Relaxed surfaces of CdZrIn2S6 (I41/amd)

Miller indices refer to the conventional cell with roughly a = 7.6 Å, c = 32.6 Å. A slab's termination, or an adsorbate's site, needn't be the most stable one. Unless it was free, the lattice is the bulk crystal's, which may come from another functional.

A (001) slab (4 Cd, 8 In, 24 S and 4 Zr atoms), relaxed in r2SCAN+rVV10:
40
Lattice="7.5814 0 0 0 7.5814 0 0 0 28.9236" pbc="T T F"
S 1.683 1.895 7.235
S 5.899 1.895 7.235
In 0 0.08 7.828
In 0 3.711 7.828
S 1.725 5.686 7.761
S 5.856 5.686 7.761
Cd 3.791 1.895 8.552
S 3.791 3.889 10.286
Zr 1.953 5.686 10.279
Zr 5.628 5.686 10.279
S 3.791 7.483 10.286
S 0 3.931 10.404
S 0 7.441 10.404
Cd 0 1.895 11.917
S 1.974 5.686 12.874
S 5.607 5.686 12.874
In 3.791 3.894 13.124
In 3.791 7.478 13.124
S 2.096 1.895 13.19
S 5.486 1.895 13.19
S 3.791 0.2 15.734
S 3.791 3.59 15.734
In 1.792 1.895 15.799
In 5.79 1.895 15.799
S 0 0.079 16.049
S 0 3.712 16.049
Cd 3.791 5.686 17.007
S 1.755 5.686 18.52
S 5.827 5.686 18.52
Zr 0 0.058 18.644
S 1.797 1.895 18.638
S 5.784 1.895 18.638
Zr 0 3.733 18.644
Cd 3.791 1.895 20.372
In 1.975 5.686 21.096
In 5.606 5.686 21.096
S 0 3.961 21.163
S 0 7.411 21.163
S 3.791 4.003 21.688
S 3.791 7.369 21.688
